Relaxed structures from a DFT study of Re at the Σ19 (116)[1-10] symmetric tilt grain boundary in bcc Mo

They can include metastable forms and reference structures, such as a clean host or a free molecule. Learned potentials proposed many of the starting structures, and made any amorphous part.

A slab (Mo107Re), relaxed in r2SCAN with the first 14 atoms held:
108
Lattice="4.4559 6.867 0 -4.4559 6.867 0 0 0 39.98" pbc="T T F"
Mo -1.113 6.954 18.646
Mo 3.343 6.954 18.646
Mo 1.115 4.88 19.193
Mo 1.115 11.747 19.193
Mo -1.113 2.616 19.312
Mo -1.113 9.483 19.312
Mo 1.115 2.745 20.704
Mo -1.113 4.949 20.741
Mo 1.115 9.612 20.704
Mo -1.113 11.816 20.741
Mo -3.341 7.062 21.288
Mo 1.115 7.062 21.288
Mo -1.113 2.389 22.086
Mo -1.113 9.256 22.086
Mo -1.113 4.176 6.502
Mo -1.113 11.043 6.502
Mo 1.115 1.931 7
Mo 1.115 8.798 7
Mo -1.113 6.521 7.425
Mo 3.343 6.521 7.425
Mo 1.115 4.431 7.797
Mo 1.115 11.298 7.797
Mo -1.113 2.313 8.277
Mo -1.113 9.179 8.277
Mo -3.341 7 8.816
Mo 1.115 7 8.816
Mo -1.113 4.84 9.398
Mo -1.113 11.707 9.398
Mo 1.115 2.673 9.898
Mo 1.115 9.54 9.898
Mo -1.113 7.36 10.407
Mo 3.343 7.36 10.407
Mo -3.341 5.188 10.885
Mo 1.115 5.188 10.885
Mo -1.113 3.01 11.396
Mo -1.113 9.877 11.396
Mo -3.341 7.709 11.908
Mo 1.115 7.709 11.908
Mo -1.113 5.548 12.441
Mo 3.343 5.548 12.441
Mo 1.115 3.386 12.954
Mo 1.115 10.253 12.954
Mo -1.113 8.075 13.437
Mo 3.343 8.075 13.437
Mo -3.341 5.917 13.975
Mo 1.115 5.917 13.975
Mo -1.113 3.743 14.47
Mo -1.113 10.61 14.47
Mo -3.341 8.431 14.96
Mo 1.115 8.431 14.96
Mo -1.113 6.265 15.511
Mo 3.343 6.265 15.511
Mo 1.115 4.112 16.024
Mo 1.115 10.979 16.024
Mo -1.113 1.9 16.448
Mo -1.113 8.767 16.449
Mo -3.341 6.627 17.088
Mo 1.115 6.627 17.088
Mo -1.113 4.501 17.548
Mo -1.113 11.368 17.548
Mo 1.115 2.259 17.934
Mo 1.115 9.126 17.934
Mo 1.115 4.636 22.432
Mo 1.115 11.503 22.433
Mo -1.113 6.747 22.875
Mo 3.343 6.747 22.877
Mo 1.115 2.019 23.543
Mo 1.115 8.886 23.543
Mo -1.113 4.235 23.96
Mo -1.113 11.102 23.96
Mo -3.341 6.385 24.46
Mo 1.115 6.385 24.46
Mo -1.113 8.544 25.032
Mo 3.343 8.543 25.033
Mo 1.115 3.862 25.512
Mo 1.115 10.729 25.512
Mo -1.113 6.035 26.002
Mo 3.343 6.033 26.006
Mo -3.342 8.191 26.545
Mo 1.116 8.191 26.545
Mo -1.113 3.504 27.028
Mo -1.113 10.367 27.03
Mo -3.342 5.663 27.539
Mo 1.115 5.663 27.539
Mo -1.113 7.822 28.07
Mo 3.343 7.827 28.077
Mo 1.116 3.126 28.585
Mo 1.113 9.992 28.584
Mo -1.113 5.305 29.093
Mo 3.343 5.306 29.102
Mo -3.34 7.479 29.576
Mo 1.114 7.479 29.576
Mo -1.113 2.797 30.084
Mo -1.113 9.66 30.09
Mo 1.107 4.958 30.581
Mo 1.122 11.825 30.581
Mo -1.113 7.109 31.166
Mo 3.343 7.112 31.166
Mo 1.115 2.424 31.707
Mo 1.115 9.291 31.707
Mo -1.113 4.54 32.191
Re -1.113 11.414 32.157
Mo -3.365 6.632 32.556
Mo 1.138 6.632 32.556
Mo -1.113 2.089 32.983
Mo -1.113 8.883 32.979
Mo 1.19 4.293 33.471
Mo 1.039 11.16 33.471

A slab (Mo107Re), relaxed in r2SCAN with the first 14 atoms held:
108
Lattice="4.4559 6.867 0 -4.4559 6.867 0 0 0 39.98" pbc="T T F"
Mo -1.113 6.954 18.646
Mo 3.343 6.954 18.646
Mo 1.115 4.88 19.193
Mo 1.115 11.747 19.193
Mo -1.113 2.616 19.312
Mo -1.113 9.483 19.312
Mo 1.115 2.745 20.704
Mo -1.113 4.949 20.741
Mo 1.115 9.612 20.704
Mo -1.113 11.816 20.741
Mo -3.341 7.062 21.288
Mo 1.115 7.062 21.288
Mo -1.113 2.389 22.086
Mo -1.113 9.256 22.086
Mo -1.113 4.173 6.5
Mo -1.113 11.04 6.5
Mo 1.115 1.929 6.999
Mo 1.115 8.795 6.999
Mo -1.113 6.518 7.424
Mo 3.343 6.518 7.424
Mo 1.115 4.428 7.796
Mo 1.115 11.295 7.796
Mo -1.113 2.31 8.276
Mo -1.113 9.177 8.276
Mo -3.341 6.997 8.816
Mo 1.115 6.997 8.816
Mo -1.113 4.838 9.397
Mo -1.113 11.705 9.397
Mo 1.115 2.67 9.897
Mo 1.115 9.537 9.897
Mo -1.113 7.358 10.406
Mo 3.343 7.358 10.406
Mo -3.341 5.186 10.884
Mo 1.115 5.186 10.884
Mo -1.113 3.007 11.396
Mo -1.113 9.874 11.396
Mo -3.341 7.706 11.908
Mo 1.115 7.706 11.908
Mo -1.113 5.545 12.44
Mo 3.343 5.545 12.44
Mo 1.115 3.384 12.954
Mo 1.115 10.251 12.954
Mo -1.113 8.073 13.436
Mo 3.343 8.073 13.436
Mo -3.341 5.915 13.975
Mo 1.115 5.915 13.975
Mo -1.113 3.742 14.47
Mo -1.113 10.609 14.47
Mo -3.341 8.429 14.959
Mo 1.115 8.429 14.959
Mo -1.113 6.264 15.511
Mo 3.343 6.264 15.511
Mo 1.115 4.11 16.023
Mo 1.115 10.977 16.023
Mo -1.113 1.899 16.448
Mo -1.113 8.766 16.448
Mo -3.341 6.627 17.088
Mo 1.115 6.627 17.088
Mo -1.113 4.5 17.547
Mo -1.113 11.367 17.547
Mo 1.115 2.258 17.934
Mo 1.115 9.125 17.933
Mo 1.115 4.636 22.433
Mo 1.115 11.503 22.432
Mo -1.113 6.748 22.875
Mo 3.343 6.748 22.875
Mo 1.115 2.022 23.544
Mo 1.115 8.888 23.543
Mo -1.113 4.237 23.96
Mo -1.113 11.104 23.96
Mo -3.341 6.387 24.459
Mo 1.115 6.386 24.46
Mo -1.113 8.545 25.033
Mo 3.343 8.545 25.033
Mo 1.115 3.863 25.515
Mo 1.115 10.731 25.513
Mo -1.113 6.035 26.004
Mo 3.343 6.035 26.004
Mo -3.341 8.193 26.545
Mo 1.115 8.194 26.543
Mo -1.112 3.506 27.029
Mo -1.113 10.373 27.029
Mo -3.341 5.666 27.536
Mo 1.115 5.669 27.541
Mo -1.113 7.828 28.075
Mo 3.343 7.828 28.075
Mo 1.115 3.127 28.592
Mo 1.115 9.995 28.584
Mo -1.113 5.307 29.099
Mo 3.344 5.307 29.099
Mo -3.341 7.48 29.574
Mo 1.115 7.481 29.573
Mo -1.114 2.791 30.084
Mo -1.111 9.658 30.084
Mo 1.115 4.957 30.584
Mo 1.115 11.825 30.584
Mo -1.114 7.118 31.162
Mo 3.344 7.118 31.162
Re 1.115 2.426 31.703
Mo 1.115 9.295 31.711
Mo -1.118 4.548 32.185
Mo -1.108 11.414 32.185
Mo 1.115 6.646 32.547
Mo -3.341 6.657 32.547
Mo -1.08 2.065 32.98
Mo -1.145 8.933 32.98
Mo 1.115 4.257 33.469
Mo 1.115 11.136 33.478

A slab (Mo107Re), relaxed in r2SCAN with the first 14 atoms held:
108
Lattice="4.4559 6.867 0 -4.4559 6.867 0 0 0 39.98" pbc="T T F"
Mo -1.113 6.954 18.646
Mo 3.343 6.954 18.646
Mo 1.115 4.88 19.193
Mo 1.115 11.747 19.193
Mo -1.113 2.616 19.312
Mo -1.113 9.483 19.312
Mo 1.115 2.745 20.704
Mo -1.113 4.949 20.741
Mo 1.115 9.612 20.704
Mo -1.113 11.816 20.741
Mo -3.341 7.062 21.288
Mo 1.115 7.062 21.288
Mo -1.113 2.389 22.086
Mo -1.113 9.256 22.086
Mo -1.113 4.179 6.495
Re -1.113 11.029 6.588
Mo 1.131 1.93 6.996
Mo 1.099 8.797 6.996
Mo -1.113 6.526 7.423
Mo 3.343 6.542 7.404
Mo 1.108 4.433 7.781
Mo 1.123 11.3 7.781
Mo -1.113 2.317 8.274
Mo -1.113 9.161 8.292
Mo -3.346 7 8.816
Mo 1.12 7 8.816
Mo -1.113 4.836 9.396
Mo -1.113 11.713 9.403
Mo 1.115 2.672 9.896
Mo 1.116 9.539 9.896
Mo -1.113 7.355 10.405
Mo 3.343 7.36 10.398
Mo -3.342 5.187 10.879
Mo 1.116 5.187 10.879
Mo -1.113 3.011 11.398
Mo -1.113 9.876 11.397
Mo -3.341 7.708 11.909
Mo 1.115 7.708 11.909
Mo -1.113 5.544 12.443
Mo 3.343 5.547 12.438
Mo 1.116 3.385 12.954
Mo 1.114 10.252 12.954
Mo -1.113 8.073 13.438
Mo 3.343 8.073 13.436
Mo -3.34 5.915 13.973
Mo 1.115 5.915 13.973
Mo -1.113 3.742 14.47
Mo -1.113 10.609 14.47
Mo -3.341 8.429 14.96
Mo 1.115 8.429 14.96
Mo -1.113 6.264 15.511
Mo 3.343 6.263 15.511
Mo 1.115 4.11 16.023
Mo 1.115 10.977 16.023
Mo -1.113 1.898 16.449
Mo -1.113 8.766 16.449
Mo -3.341 6.626 17.087
Mo 1.115 6.626 17.087
Mo -1.113 4.5 17.548
Mo -1.113 11.367 17.547
Mo 1.115 2.258 17.934
Mo 1.115 9.125 17.934
Mo 1.115 4.636 22.433
Mo 1.115 11.503 22.433
Mo -1.113 6.748 22.875
Mo 3.343 6.748 22.876
Mo 1.115 2.021 23.544
Mo 1.115 8.888 23.544
Mo -1.113 4.237 23.96
Mo -1.113 11.104 23.96
Mo -3.341 6.386 24.46
Mo 1.115 6.386 24.46
Mo -1.113 8.545 25.034
Mo 3.343 8.545 25.034
Mo 1.115 3.864 25.513
Mo 1.115 10.73 25.513
Mo -1.113 6.035 26.004
Mo 3.343 6.035 26.004
Mo -3.341 8.193 26.546
Mo 1.115 8.193 26.546
Mo -1.113 3.505 27.029
Mo -1.113 10.372 27.029
Mo -3.341 5.667 27.539
Mo 1.115 5.667 27.539
Mo -1.113 7.826 28.076
Mo 3.343 7.826 28.076
Mo 1.115 3.127 28.585
Mo 1.115 9.994 28.585
Mo -1.113 5.306 29.097
Mo 3.342 5.306 29.097
Mo -3.341 7.477 29.575
Mo 1.115 7.477 29.575
Mo -1.113 2.789 30.085
Mo -1.113 9.656 30.085
Mo 1.114 4.957 30.584
Mo 1.115 11.824 30.584
Mo -1.113 7.116 31.167
Mo 3.342 7.116 31.167
Mo 1.114 2.428 31.706
Mo 1.114 9.295 31.706
Mo -1.113 4.548 32.185
Mo -1.113 11.415 32.185
Mo -3.341 6.637 32.557
Mo 1.115 6.637 32.557
Mo -1.113 2.053 32.983
Mo -1.113 8.92 32.983
Mo 1.115 4.29 33.481
Mo 1.114 11.157 33.481
